Relaxed structures from a DFT study of an ordered monolayer of the aminosilane C15H35NSi (O-H* + R-SiMe2(NMe2) → O-SiMe2R* + HNMe2, R = undecyl) on hydroxylated α-Al2O3(0001), with 15.3 bridging OH per nm²

They can include metastable forms, forms that only their symmetry keeps from distorting, and reference structures, such as a clean host or a free molecule. Many lattices were held, and may come from another functional. Learned potentials proposed many of the starting structures, and made any amorphous part.

A slab (28 Al, 26 C, 68 H, 48 O and 2 Si atoms), relaxed in rev-vdW-DF2 with the first 20 atoms held:
172
Lattice="8.9827 -3.1117 0 -1.7965 9.3351 0 0 0 48" pbc="T T F"
Al 4.492 -1.556 1
Al 0.001 0 1
Al 3.594 3.112 1
Al -0.897 4.668 1
O 7.409 -2.522 1.137
O 2.917 -0.966 1.137
O 5.79 -0.487 1.137
O 8.362 -0.103 1.137
O 1.299 1.069 1.137
O 3.871 1.453 1.137
O 6.511 2.146 1.137
O 2.019 3.702 1.137
O 4.892 4.181 1.137
O 7.464 4.565 1.137
O 0.401 5.737 1.137
O 2.972 6.121 1.137
Al 5.39 1.038 2.002
Al 0.899 2.593 2.002
Al 4.492 5.705 2.002
Al 0.001 7.261 2.002
Al 7.185 -1.038 2.3
Al 2.696 0.519 2.297
Al 6.286 3.63 2.3
Al 1.799 5.188 2.302
O 4.269 0.069 3.302
O 6.787 0.561 3.297
O -0.217 1.626 3.285
O 2.303 2.113 3.296
O 5.107 2.49 3.302
O 0.621 4.049 3.296
O 3.378 4.736 3.315
O 5.885 5.219 3.293
O -1.115 6.286 3.302
O 1.401 6.78 3.303
O 4.201 7.154 3.303
O -0.279 8.71 3.29
Al 4.49 -1.552 4.194
Al 3.593 3.108 4.193
Al -0.893 4.667 4.173
Al 7.184 6.223 4.159
Al 5.391 1.038 4.638
Al 0.903 2.6 4.633
Al -0.003 7.262 4.639
Al 4.482 5.7 4.653
O 7.596 -2.616 5.466
O 5.594 -0.594 5.493
O 8.355 0.132 5.478
O 1.116 0.96 5.468
O 3.892 1.675 5.524
O 6.676 2.047 5.527
O 2.214 3.584 5.5
O 4.715 4.054 5.535
O 7.456 4.79 5.481
O 0.227 5.643 5.521
O 2.95 6.338 5.546
O 1.304 8.245 5.52
Al 7.184 -1.029 6.401
Al 2.697 0.515 6.408
Al 6.296 3.651 6.458
Al 1.805 5.159 6.463
Al 8.963 -3.069 6.736
Al 8.062 1.586 6.759
Al 3.601 3.11 6.811
Al 2.661 7.778 6.82
O 6.053 -2.013 7.575
O 1.521 -0.473 7.573
O 6.913 0.459 7.631
O 2.388 1.989 7.594
O 0.618 4.21 7.594
O 6.006 5.153 7.577
H -0.586 6.913 7.624
O 8.574 -1.545 7.66
O 4.077 0.005 7.684
H 4.867 0.597 7.689
H 0.364 2.183 7.673
O 7.674 3.129 7.656
O 3.177 4.656 7.669
H 3.927 5.298 7.676
O 5.061 2.725 7.918
O 1.616 6.71 7.915
H 6.255 -1.806 8.499
H 1.648 -0.249 8.508
H 7.275 0.163 8.485
H 2.672 1.677 8.469
H 0.808 4.374 8.531
H 6.176 4.963 8.513
Si 5.168 2.743 9.593
Si 1.557 6.73 9.586
H -0.852 7.336 9.639
H 7.524 1.971 9.881
H 2.715 2.554 9.862
H 2.196 4.338 9.883
H 3.987 7.013 10.04
H 4.925 -0.772 10.124
H 4.507 5.114 10.102
H 3.502 0.992 10.172
H 6.29 5.01 10.245
C 0.022 7.616 10.238
H 1.903 -0.619 10.283
H 6.389 0.639 10.288
C 6.563 1.725 10.347
H 0.457 4.525 10.322
C 1.453 5.001 10.343
C 3.566 2.079 10.377
C 5.344 4.461 10.388
C 3.08 7.505 10.436
H -0.173 7.277 11.267
H 6.625 1.984 11.421
H 1.71 5.085 11.412
H 1.198 2.502 11.466
H 5.282 4.297 11.478
C 3.299 2.334 11.874
C 3.199 7.412 11.977
H 3.296 -0.579 12.104
H 1.661 0.925 12.095
H 3.477 3.398 12.113
C 1.841 2.009 12.218
H 5.972 -1.487 12.259
H 3.265 6.35 12.28
H 3.992 1.752 12.51
C 3.877 -1.225 12.781
H 0.804 6.342 12.857
H 8.37 -0.133 12.963
H -0.595 8.424 13.168
H 8.524 -1.811 13.497
H 4.321 -0.543 13.525
C 1.117 7.17 13.52
C 1.373 2.447 13.605
C -0.147 2.336 13.738
H 1.682 3.496 13.785
H 7.556 3.05 14.001
H 6.112 5.093 14.017
C -0.128 7.899 14.024
H 6.357 0.266 14.372
H 1.87 1.838 14.386
H 1.649 6.689 14.363
H 1.967 -0.642 14.734
C -1.193 7.013 14.673
H 6.409 -1.444 14.821
C 6.511 4.687 14.969
H 3.731 5.089 15.013
C 6.747 -0.437 15.135
C 8.275 -0.389 15.106
H 5.125 3.019 15.059
H -0.367 3.741 15.373
H 6.769 5.57 15.588
H -0.801 6.567 15.608
H 4.227 0.578 15.698
C 5.412 3.894 15.676
H -0.298 2.047 15.882
C 4.173 4.743 15.97
H 4.265 -1.14 16.12
H 2.772 3.12 16.245
H 1.415 5.259 16.182
C 4.595 -0.139 16.46
C 6.123 -0.1 16.489
H 4.485 5.66 16.509
H 5.809 3.485 16.625
H 6.461 0.904 16.813
C 3.105 4.021 16.791
H 2.009 0.817 16.987
C 1.901 4.908 17.108
H 6.495 -0.811 17.252
H 0.27 8.434 17.443
C 2.405 0.108 17.733
H 3.557 3.66 17.733
H 1.142 4.371 17.699
H 2.207 5.8 17.68
C 3.931 0.177 17.8
H 4.245 1.183 18.133
H 4.302 -0.529 18.565
H 1.943 0.352 18.702

A slab (28 Al, 12 H and 48 O atoms), relaxed in rev-vdW-DF2 with the first 20 atoms held:
88
Lattice="8.9827 -3.1117 0 -1.7965 9.3351 0 0 0 48" pbc="T T F"
Al 4.492 -1.556 1
Al 0.001 0 1
Al 3.594 3.112 1
Al -0.897 4.668 1
O 7.409 -2.522 1.137
O 2.918 -0.966 1.137
O 5.79 -0.487 1.137
O 8.362 -0.102 1.137
O 1.299 1.069 1.137
O 3.871 1.453 1.137
O 6.511 2.146 1.137
O 2.019 3.702 1.137
O 4.892 4.181 1.137
O 7.464 4.565 1.137
O 0.401 5.737 1.137
O 2.972 6.121 1.137
Al 5.39 1.038 2.002
Al 0.899 2.593 2.002
Al 4.492 5.705 2.002
Al 0.001 7.261 2.002
Al 7.187 -1.036 2.301
Al 2.696 0.519 2.302
Al 6.288 3.631 2.301
Al 1.798 5.187 2.302
O 4.273 0.067 3.301
O 6.788 0.556 3.299
O -0.219 1.622 3.301
O 2.296 2.111 3.299
O 5.108 2.49 3.299
O 0.617 4.045 3.298
O 3.374 4.733 3.3
O 5.889 5.224 3.298
O -1.118 6.29 3.299
O 1.399 6.78 3.298
O 4.21 7.157 3.299
O -0.281 8.713 3.3
Al 4.493 -1.557 4.181
Al 3.594 3.11 4.181
Al -0.898 4.666 4.18
Al -1.795 9.333 4.182
Al 5.388 1.038 4.64
Al 0.897 2.593 4.64
Al 4.488 5.705 4.64
Al -0.003 7.262 4.64
O 5.605 -0.594 5.506
O 8.358 0.12 5.503
O 1.115 0.963 5.506
O 3.867 1.677 5.504
O 6.695 2.035 5.507
O 2.203 3.591 5.507
O 4.708 4.075 5.507
O 7.461 4.788 5.503
O 0.215 5.631 5.505
O 2.969 6.342 5.503
O 5.797 6.702 5.508
O 1.306 8.259 5.507
Al 7.189 -1.04 6.436
Al 2.698 0.517 6.436
Al 6.29 3.629 6.435
Al 1.798 5.184 6.434
Al 8.962 -3.091 6.778
Al 4.469 -1.535 6.778
Al 8.06 1.577 6.778
Al 3.571 3.133 6.779
O 6.015 -2.029 7.626
O 1.524 -0.473 7.626
O 5.117 2.639 7.626
O 0.625 4.196 7.626
O 8.568 -1.561 7.691
O 4.077 -0.005 7.691
O 6.924 0.443 7.673
H 4.842 0.619 7.713
O 2.434 2 7.673
H 0.35 2.176 7.712
O 7.67 3.106 7.69
O 3.178 4.663 7.69
O 6.028 5.111 7.673
H 3.945 5.287 7.712
O 1.537 6.667 7.674
H -0.546 6.841 7.712
H 6.196 -1.78 8.546
H 1.707 -0.227 8.546
H 7.325 0.151 8.511
H 2.833 1.704 8.511
H 5.296 2.888 8.547
H 0.8 4.449 8.546
H 6.43 4.816 8.509
H 1.943 6.369 8.507

A slab (28 Al, 26 C, 68 H, 48 O and 2 Si atoms), relaxed in rev-vdW-DF2 with the first 20 atoms held:
172
Lattice="-8.9827 3.1117 0 -2.6948 -7.7793 0 0 0 48" pbc="T T F"
Al -3.592 -3.111 1
Al -8.084 -1.556 1
Al 0.001 0 1
Al -4.49 1.556 1
O -4.269 -7.189 1.137
O -8.76 -5.633 1.137
O -5.887 -5.154 1.137
O -3.316 -4.77 1.137
O -10.379 -3.598 1.137
O -7.807 -3.214 1.137
O -5.167 -2.522 1.137
O -2.294 -2.043 1.137
O -9.658 -0.966 1.137
O -6.785 -0.487 1.137
O -4.214 -0.102 1.137
O -8.705 1.453 1.137
Al -1.796 -5.186 2.002
Al -6.287 -3.63 2.002
Al -2.694 -0.518 2.002
Al -7.185 1.038 2.002
Al -4.49 -5.704 2.297
Al -8.984 -4.149 2.301
Al -5.391 -1.037 2.3
Al -9.879 0.521 2.302
O -2.916 -6.155 3.296
O -7.404 -4.597 3.292
O -4.889 -4.104 3.293
O -2.072 -3.731 3.292
O -9.377 -2.558 3.297
O -6.571 -2.176 3.302
O -3.81 -1.49 3.3
O -1.295 -0.997 3.3
O -8.299 0.067 3.316
O -5.791 0.55 3.295
O -2.975 0.933 3.295
O -7.475 2.484 3.302
Al -2.696 -7.775 4.192
Al -3.585 -3.112 4.167
Al -8.085 -1.561 4.194
Al -4.495 1.555 4.166
Al -6.284 -3.624 4.635
Al -10.777 -2.075 4.635
Al -2.699 -0.512 4.64
Al -7.196 1.032 4.653
O -8.572 -5.738 5.472
O -6.068 -5.26 5.481
O -3.321 -4.536 5.472
O -10.574 -3.711 5.485
O -7.791 -2.989 5.519
O -4.999 -2.616 5.523
O -2.467 -2.132 5.51
O -9.464 -1.085 5.496
O -6.962 -0.607 5.544
O -4.221 0.12 5.495
O -1.392 0.472 5.522
O -8.734 1.673 5.538
Al -4.482 -5.698 6.413
Al -8.989 -4.148 6.405
Al -9.872 0.493 6.445
Al -5.385 -1.025 6.473
Al -7.205 -6.195 6.746
Al -3.611 -3.08 6.745
Al -8.083 -1.549 6.811
Al -0.034 0.01 6.817
O -5.661 -6.681 7.596
O -10.119 -5.137 7.56
O -4.758 -4.207 7.609
H -6.822 -4.062 7.647
O -2.07 -3.557 7.577
O -9.287 -2.663 7.611
O -5.66 0.474 7.625
O -3.091 -6.194 7.661
H -2.313 -5.584 7.656
O -7.601 -4.665 7.654
O -3.998 -1.553 7.669
H -3.268 -0.887 7.667
O -8.511 0.004 7.664
H -7.759 0.644 7.671
O -6.616 -1.962 7.885
O -1.088 -1.037 7.928
H -5.505 -6.443 8.524
H -9.882 -5.047 8.493
H -4.425 -4.483 8.481
H -1.922 -3.317 8.505
H -9.036 -2.932 8.51
H -5.386 0.227 8.524
H -6.256 -4.561 9.641
Si -6.553 -2.075 9.558
Si -1.024 -0.967 9.595
H -8.714 -0.902 9.897
H -4.433 -0.791 9.949
H -4.037 -6.295 10.023
H -1.59 -3.408 10.012
H -7.606 1.407 10
H -10.494 -4.593 10.226
H -4.806 -3.678 10.178
H -2.999 -2.345 10.158
C -5.91 -3.718 10.258
H -8.95 -2.625 10.331
H -2.918 0.639 10.271
C -1.925 -2.43 10.407
C -8.241 -1.78 10.356
C -5.441 -0.787 10.386
H -5.841 0.242 10.386
C -1.823 0.56 10.38
C -8.279 2.2 10.36
H -7.909 -5.259 11.005
H -8.065 -1.566 11.425
H -5.336 -1.074 11.448
H -1.636 0.497 11.467
H -8.389 2.069 11.45
H -2.953 -4.373 11.632
C -6.27 -4.022 11.729
C -7.607 -4.76 11.946
C -1.766 -2.595 11.932
H -5.475 -4.67 12.133
H -8.422 -4.053 12.189
H -9.713 0.202 12.155
C -2.755 -3.651 12.449
H -6.241 -3.108 12.355
H -6.546 0.856 12.444
H -1.922 -1.64 12.468
H -3.727 -3.164 12.652
H -4.019 1.231 12.738
H -3.852 -5.888 13.15
C -7.484 -5.815 13.051
H -10.397 -1.926 13.428
C -6.078 1.21 13.379
H -7.519 -1.164 13.607
C -2.331 -4.465 13.673
H -5.057 -0.634 13.841
H -6.813 1.9 13.842
H -7.089 -5.342 13.97
C -3.456 -5.423 14.073
C -5.835 0.011 14.298
H -2.111 0.071 14.386
H -4.298 -4.836 14.49
H -2.068 -3.8 14.514
H -11.28 -4.063 14.583
C -7.081 -0.832 14.57
H -8.449 -3.292 14.783
C -3.096 -6.554 15.034
H -6.021 -2.68 14.957
H -7.856 -0.206 15.055
H -5.407 0.358 15.259
C -1.62 0.35 15.341
C -6.797 -2.054 15.446
H -0.631 -1.564 15.539
H -3.12 -1.977 15.557
C -8.031 -2.909 15.735
H -5.063 -6.826 15.895
H -2.679 -6.148 15.975
H -9.459 -5.31 16.08
C -1.315 -0.923 16.13
H -6.982 -4.736 16.235
H -8.821 -2.269 16.175
H -6.353 -1.718 16.403
C -2.575 -1.714 16.486
C -7.756 -4.081 16.679
H -4.128 -4.047 16.733
H -1.623 -3.645 16.717
C -9.006 -4.9 16.997
H -3.26 -1.062 17.063
H -0.769 -0.665 17.058
C -2.303 -2.987 17.291
H -9.771 -4.273 17.488
H -7.32 -3.692 17.618
C -3.58 -3.75 17.642
H -6.087 2.036 17.668
H -3.365 -4.663 18.219
H -4.26 -3.125 18.245
H -1.759 -2.722 18.216

A slab (28 Al, 12 H and 48 O atoms), relaxed in rev-vdW-DF2 with the first 20 atoms held:
88
Lattice="-8.9827 3.1117 0 -2.6948 -7.7793 0 0 0 48" pbc="T T F"
Al -3.592 -3.111 1
Al -8.084 -1.556 1
Al 0.001 0 1
Al -4.49 1.556 1
O -4.269 -7.189 1.137
O -8.76 -5.633 1.137
O -5.887 -5.154 1.137
O -3.316 -4.77 1.137
O -10.379 -3.598 1.137
O -7.807 -3.214 1.137
O -5.167 -2.522 1.137
O -2.294 -2.043 1.137
O -9.658 -0.966 1.137
O -6.785 -0.487 1.137
O -4.214 -0.102 1.137
O -8.705 1.453 1.137
Al -1.796 -5.186 2.002
Al -6.287 -3.63 2.002
Al -2.694 -0.518 2.002
Al -7.185 1.038 2.002
Al -4.491 -5.704 2.3
Al -8.982 -4.149 2.3
Al -0.898 -2.593 2.3
Al -5.389 -1.037 2.3
O -2.912 -6.157 3.3
O -7.404 -4.601 3.3
O -4.889 -4.111 3.297
O -2.078 -3.734 3.298
O -9.381 -2.556 3.297
O -6.569 -2.178 3.299
O -3.811 -1.489 3.3
O -1.296 -0.999 3.297
O -8.302 0.066 3.3
O -5.787 0.556 3.297
O -2.976 0.934 3.298
O -7.467 2.489 3.298
Al -3.592 -3.113 4.18
Al -8.084 -1.558 4.18
Al -4.49 1.554 4.18
Al -8.981 3.11 4.181
Al -1.799 -5.186 4.64
Al -6.291 -3.63 4.64
Al -2.697 -0.518 4.64
Al -7.189 1.038 4.64
O -6.072 -5.261 5.505
O -3.32 -4.547 5.502
O -10.564 -3.706 5.505
O -7.811 -2.992 5.503
O -4.984 -2.632 5.506
O -2.48 -2.149 5.506
O -9.475 -1.077 5.506
O -6.971 -0.593 5.506
O -4.218 0.12 5.502
O -1.39 0.479 5.507
O -8.709 1.676 5.503
O -5.881 2.035 5.506
Al -4.489 -5.706 6.434
Al -8.981 -4.151 6.435
Al -5.388 -1.038 6.434
Al -9.88 0.517 6.434
Al -2.717 -7.758 6.779
Al -7.209 -6.202 6.777
Al -3.616 -3.091 6.777
Al -8.108 -1.535 6.778
O -5.663 -6.696 7.626
O -10.154 -5.14 7.625
O -2.071 -3.582 7.626
O -6.561 -2.029 7.625
O -3.11 -6.227 7.689
H -2.344 -5.604 7.712
O -7.602 -4.673 7.689
O -4.752 -4.224 7.672
H -6.838 -4.047 7.713
O -9.245 -2.667 7.67
O -4.009 -1.56 7.689
O -1.159 -1.111 7.673
H -3.245 -0.935 7.713
O -8.5 -0.005 7.689
O -5.65 0.444 7.671
H -7.735 0.619 7.71
H -5.483 -6.448 8.546
H -9.967 -4.904 8.547
H -4.35 -4.52 8.508
H -1.892 -3.332 8.545
H -8.855 -2.957 8.513
H -6.378 -1.787 8.545
H -0.759 -1.407 8.51
H -5.252 0.149 8.509

A slab (35 Al, 26 C, 71 H, 60 O and 2 Si atoms), relaxed in rev-vdW-DF2 with the first 25 atoms held:
194
Lattice="-9.881 7.7793 0 -2.6948 -7.7793 0 0 0 48" pbc="T T F"
Al -2.694 -7.779 1
Al -3.592 -3.111 1
Al -8.084 -1.556 1
Al -4.49 1.556 1
Al -8.982 3.112 1
O -5.887 -5.154 1.137
O -3.316 -4.77 1.137
O -7.807 -3.214 1.137
O -5.167 -2.522 1.137
O -2.294 -2.043 1.137
O -9.658 -0.966 1.137
O -6.786 -0.487 1.137
O -4.214 -0.102 1.137
O -1.574 0.59 1.137
O -11.277 1.069 1.137
O -8.705 1.453 1.137
O -6.065 2.146 1.137
O -10.557 3.702 1.137
O -7.684 4.181 1.137
O -9.604 6.121 1.137
Al -1.796 -5.186 2.002
Al -6.287 -3.63 2.002
Al -2.694 -0.518 2.002
Al -7.185 1.038 2.002
Al -8.084 5.705 2.002
Al -4.49 -5.705 2.303
Al -0.898 -2.592 2.3
Al -5.388 -1.035 2.301
Al -9.882 0.518 2.301
Al -6.287 3.631 2.299
O -2.908 -6.161 3.305
O -4.889 -4.111 3.293
O -2.079 -3.736 3.29
O -6.567 -2.174 3.296
O -3.813 -1.485 3.303
O -1.295 -1.003 3.297
O -11.062 -0.62 3.303
O -8.302 0.065 3.304
O -5.787 0.558 3.302
O -2.981 0.931 3.306
O -10.28 2.108 3.297
O -7.465 2.489 3.295
O -4.713 3.18 3.299
O -9.199 4.738 3.295
O -6.685 5.231 3.297
Al -3.59 -3.113 4.175
Al -8.078 -1.556 4.176
Al -0.004 -0.008 4.19
Al -4.494 1.561 4.19
Al -8.981 3.112 4.167
Al -6.286 -3.627 4.637
Al -2.705 -0.518 4.647
Al -7.189 1.038 4.643
Al -11.675 2.584 4.641
Al -8.082 5.713 4.638
O -3.316 -4.549 5.491
O -7.813 -2.98 5.483
O -4.981 -2.635 5.503
O -2.479 -2.156 5.492
O -9.49 -1.062 5.531
O -6.959 -0.581 5.524
O -4.238 0.117 5.538
O -1.382 0.471 5.494
O -11.455 0.948 5.533
O -8.711 1.676 5.493
O -5.882 2.027 5.519
O -3.383 2.517 5.491
O -10.37 3.6 5.481
O -7.863 4.076 5.486
O -9.587 6.346 5.525
Al -4.492 -5.706 6.408
Al -6.276 3.636 6.416
Al -10.779 5.18 6.416
Al -5.38 -1.051 6.474
Al -9.882 0.532 6.474
Al -8.993 3.14 6.745
Al -2.704 -7.76 6.804
Al -3.611 -3.103 6.77
Al -8.1 -1.525 6.763
Al -4.519 1.564 6.805
O -2.064 -3.59 7.621
O -6.559 -2.019 7.601
O -1.185 -1.127 7.628
O -2.937 1.09 7.574
O -10.151 2.039 7.607
O -7.452 2.646 7.597
O -6.562 5.125 7.625
O -3.12 -6.198 7.653
H -2.354 -5.574 7.667
O -4.762 -4.216 7.663
H -6.803 -4.04 7.67
O -3.998 -1.579 7.678
H -3.244 -0.941 7.685
O -8.496 0.003 7.679
H -7.774 0.676 7.674
O -4.887 3.131 7.657
O -9.391 4.665 7.667
H -8.61 5.267 7.671
O -11.114 -0.363 7.881
O -5.576 0.472 7.881
H -4.368 -4.537 8.495
H -1.897 -3.354 8.548
H -6.381 -1.829 8.535
H -0.853 -1.438 8.488
H -2.738 1.258 8.507
H -9.899 1.812 8.517
H -7.303 2.888 8.525
H -6.243 4.848 8.501
Si -11.073 -0.349 9.558
H -1.016 0.076 9.595
Si -5.521 0.48 9.552
H -3.203 -0.455 9.89
H -5.702 2.957 9.901
H -8.223 4.907 9.858
H -7.487 -1.072 9.956
H -5.743 -2.909 10.09
H -8.88 0.814 10.064
H -9.364 -2.047 10.22
C -0.193 0.105 10.32
C -3.804 0.356 10.322
H -3.231 1.3 10.283
H -10.247 1.968 10.305
C -6.207 2.071 10.316
H -7.301 2.19 10.252
C -7.766 5.803 10.303
C -9.924 0.914 10.387
C -6.52 -0.877 10.454
H -2.787 -6.595 10.553
H -2.004 -2.061 10.732
C -5.866 -2.192 10.927
H -10.238 5.077 10.92
H -4.842 -1.996 11.298
C -1.122 -2.067 11.406
H -6.809 -0.322 11.372
H -3.94 0.134 11.395
H -5.976 2.026 11.394
H -7.991 5.805 11.384
H -9.958 0.677 11.467
C -0.603 -0.639 11.597
H -7.712 -3.043 11.67
H -5.927 -4.854 11.767
C -6.688 -2.847 12.044
H -2.823 -4.275 12.11
H -1.398 -0.065 12.109
H -11.007 3.033 12.307
H -9.643 7.109 12.315
C -6.11 -4.148 12.601
C -1.931 -4.131 12.752
C -1.511 -2.665 12.757
H -6.805 -2.117 12.87
H -5.12 -3.955 13.06
H -2.325 -2.055 13.197
H -5.347 2.857 13.154
H -3.531 1 13.265
H -10.533 5.227 13.446
H -3.474 -6.296 13.621
C -4.349 2.971 13.619
H -11.65 1.072 13.836
C -3.88 1.605 14.125
C -2.222 -4.624 14.17
H -5.877 0.784 14.232
C -2.592 -6.099 14.258
H -4.312 -1.161 14.326
H -7.196 -4.126 14.476
H -3.035 -4.013 14.606
H -2.998 1.729 14.782
H -11.214 3.345 14.802
C -4.97 0.828 14.868
H -1.33 -0.528 15.096
C -4.561 -0.597 15.248
H -5.064 -3.352 15.434
H -6.577 -1.368 15.443
H -9.502 6.927 15.398
C -2.883 -6.566 15.684
H -3.631 -0.566 15.848
C -0.492 -0.281 15.775
H -5.264 1.384 15.779
C -5.636 -1.356 16.028
H -3.737 -5.989 16.092
H -11.901 1.454 16.334
C -5.239 -2.793 16.372
H -1.895 -2.568 16.607
H -7.26 -3.551 16.713
H -4.272 -2.785 16.907
H -10.052 4.96 16.946
H -5.865 -0.806 16.962
C -6.281 -3.524 17.219
C -0.83 -0.755 17.188
C -1.067 -2.263 17.267
H -5.98 -4.565 17.42
H -1.728 -0.217 17.547
H -9.892 7.309 17.874
H -6.425 -3.023 18.189
H -1.314 -2.586 18.29

A slab (35 Al, 26 C, 71 H, 60 O and 2 Si atoms), relaxed in rev-vdW-DF2 with the first 25 atoms held:
194
Lattice="-9.881 7.7793 0 -2.6948 -7.7793 0 0 0 48" pbc="T T F"
Al -2.694 -7.779 1
Al -3.592 -3.111 1
Al -8.084 -1.556 1
Al -4.49 1.556 1
Al -8.982 3.112 1
O -5.887 -5.154 1.137
O -3.316 -4.77 1.137
O -7.807 -3.214 1.137
O -5.167 -2.522 1.137
O -2.294 -2.043 1.137
O -9.658 -0.966 1.137
O -6.786 -0.487 1.137
O -4.214 -0.102 1.137
O -1.574 0.59 1.137
O -11.277 1.069 1.137
O -8.705 1.453 1.137
O -6.065 2.146 1.137
O -10.557 3.702 1.137
O -7.684 4.181 1.137
O -9.604 6.121 1.137
Al -1.796 -5.186 2.002
Al -6.287 -3.63 2.002
Al -2.694 -0.518 2.002
Al -7.185 1.038 2.002
Al -8.084 5.705 2.002
Al -4.491 -5.705 2.303
Al -0.898 -2.592 2.298
Al -5.388 -1.035 2.301
Al -9.882 0.518 2.3
Al -6.286 3.631 2.298
O -2.908 -6.161 3.305
O -4.888 -4.111 3.293
O -2.078 -3.736 3.29
O -6.565 -2.174 3.294
O -3.812 -1.485 3.303
O -1.294 -1.003 3.297
O -11.062 -0.62 3.302
O -8.301 0.065 3.302
O -5.786 0.558 3.302
O -2.981 0.93 3.308
O -10.28 2.108 3.297
O -7.464 2.489 3.295
O -4.712 3.18 3.299
O -9.199 4.738 3.294
O -6.685 5.232 3.295
Al -3.589 -3.114 4.175
Al -8.077 -1.556 4.172
Al -0.004 -0.008 4.19
Al -4.494 1.561 4.193
Al -8.98 3.112 4.167
Al -6.285 -3.628 4.637
Al -2.705 -0.518 4.648
Al -7.189 1.04 4.642
Al -11.675 2.584 4.64
Al -8.081 5.713 4.637
O -3.315 -4.55 5.493
O -7.814 -2.98 5.476
O -4.979 -2.636 5.502
O -2.479 -2.156 5.493
O -9.49 -1.061 5.527
O -6.958 -0.578 5.52
O -4.238 0.117 5.542
O -1.381 0.47 5.495
O -11.457 0.948 5.534
O -8.711 1.677 5.492
O -5.88 2.026 5.521
O -3.382 2.516 5.493
O -10.369 3.601 5.48
O -7.862 4.076 5.484
O -9.586 6.345 5.524
Al -4.491 -5.708 6.409
Al -6.275 3.635 6.414
Al -10.778 5.18 6.414
Al -5.378 -1.051 6.47
Al -9.882 0.533 6.471
Al -8.993 3.14 6.745
Al -2.706 -7.761 6.805
Al -3.61 -3.103 6.77
Al -8.102 -1.523 6.755
Al -4.518 1.564 6.814
O -2.063 -3.591 7.621
O -6.559 -2.015 7.581
O -1.183 -1.132 7.628
O -2.933 1.086 7.573
O -10.152 2.038 7.603
O -7.451 2.645 7.595
O -6.561 5.125 7.617
O -3.12 -6.203 7.663
H -2.352 -5.582 7.674
O -4.76 -4.217 7.664
H -6.804 -4.037 7.67
O -4.001 -1.58 7.683
H -3.249 -0.94 7.697
O -8.498 0.003 7.675
H -7.774 0.676 7.671
O -4.887 3.135 7.66
O -9.389 4.664 7.671
H -8.607 5.265 7.671
O -11.114 -0.368 7.88
O -5.569 0.484 7.902
H -4.365 -4.549 8.491
H -1.894 -3.353 8.547
H -6.374 -1.862 8.518
H -0.832 -1.45 8.478
H -2.723 1.234 8.507
H -9.909 1.815 8.516
H -7.298 2.884 8.523
H -6.24 4.848 8.492
Si -11.055 -0.365 9.556
Si -5.527 0.509 9.575
H -1.037 -0.103 9.681
H -5.457 -2.711 9.839
H -7.511 -0.919 9.816
H -5.743 2.977 9.945
H -8.099 4.9 9.864
H -3.177 -0.355 10.002
H -8.915 0.895 10.053
H -9.264 -1.992 10.183
H -7.344 2.201 10.248
H -3.269 1.427 10.257
H -10.336 1.983 10.302
C -6.251 2.084 10.341
C -7.666 5.815 10.292
C -6.566 -0.868 10.387
C -0.178 0.016 10.354
C -3.81 0.468 10.363
C -9.962 0.946 10.379
H -2.835 -6.669 10.527
C -6.027 -2.288 10.69
H -6.889 -2.964 10.845
H -1.85 -2.222 10.999
H -10.035 5.039 10.987
H -6.868 -0.42 11.355
H -3.955 0.329 11.448
H -6.05 2.039 11.426
H -7.865 5.813 11.378
H -9.977 0.707 11.459
H -4.507 -4.415 11.618
C -0.896 -2.16 11.565
H -4.155 -1.878 11.704
C -0.462 -0.696 11.683
C -5.125 -2.353 11.928
H -1.256 -0.152 12.23
H -2.098 -4.582 12.286
H -4.192 3.162 12.309
H -9.455 7.13 12.342
C -4.885 -3.775 12.443
H -10.248 2.987 12.58
H -5.582 -1.755 12.741
C -1.077 -2.785 12.949
C -11.156 3.482 12.97
C -6.113 -4.435 13.076
H -2.57 1.36 13.055
H -4.077 -3.748 13.196
H -1.933 -2.296 13.454
H -5.052 1.151 13.566
H -10.072 5.241 13.565
H -2.737 -6.517 13.762
H -6.563 -3.735 13.806
C -3.081 2.028 13.775
H -10.922 0.89 14.098
H -3.493 -0.698 14.18
C -4.292 1.3 14.359
C -11.458 2.972 14.38
C -11.787 1.484 14.456
H -5.042 -5.56 14.582
H -2.431 -4.235 14.793
H -5.936 -0.871 14.878
C -3.932 -0.055 14.969
H -10.6 3.198 15.041
H -4.772 1.939 15.125
H -0.769 -0.676 15.231
H -4.357 -2.778 15.283
C -5.112 -0.784 15.612
H -8.969 6.719 15.619
H -3.134 0.084 15.725
C -12.174 1.029 15.862
C -9.836 7.325 15.947
H -6.761 -3.017 16.077
C -4.746 -2.177 16.126
H -3.155 -6.148 16.211
H -5.511 -0.175 16.446
H -11.346 1.251 16.564
H -1.509 -2.662 16.728
C -5.917 -2.911 16.779
H -3.913 -2.091 16.848
H -5.628 -3.921 17.11
H -9.698 4.781 17.149
C -0.382 -0.901 17.346
C -10.579 5.386 17.423
H -6.287 -2.362 17.66
H -1.268 -0.316 17.657
H -9.465 7.13 18.068
H -1.009 -2.694 18.436
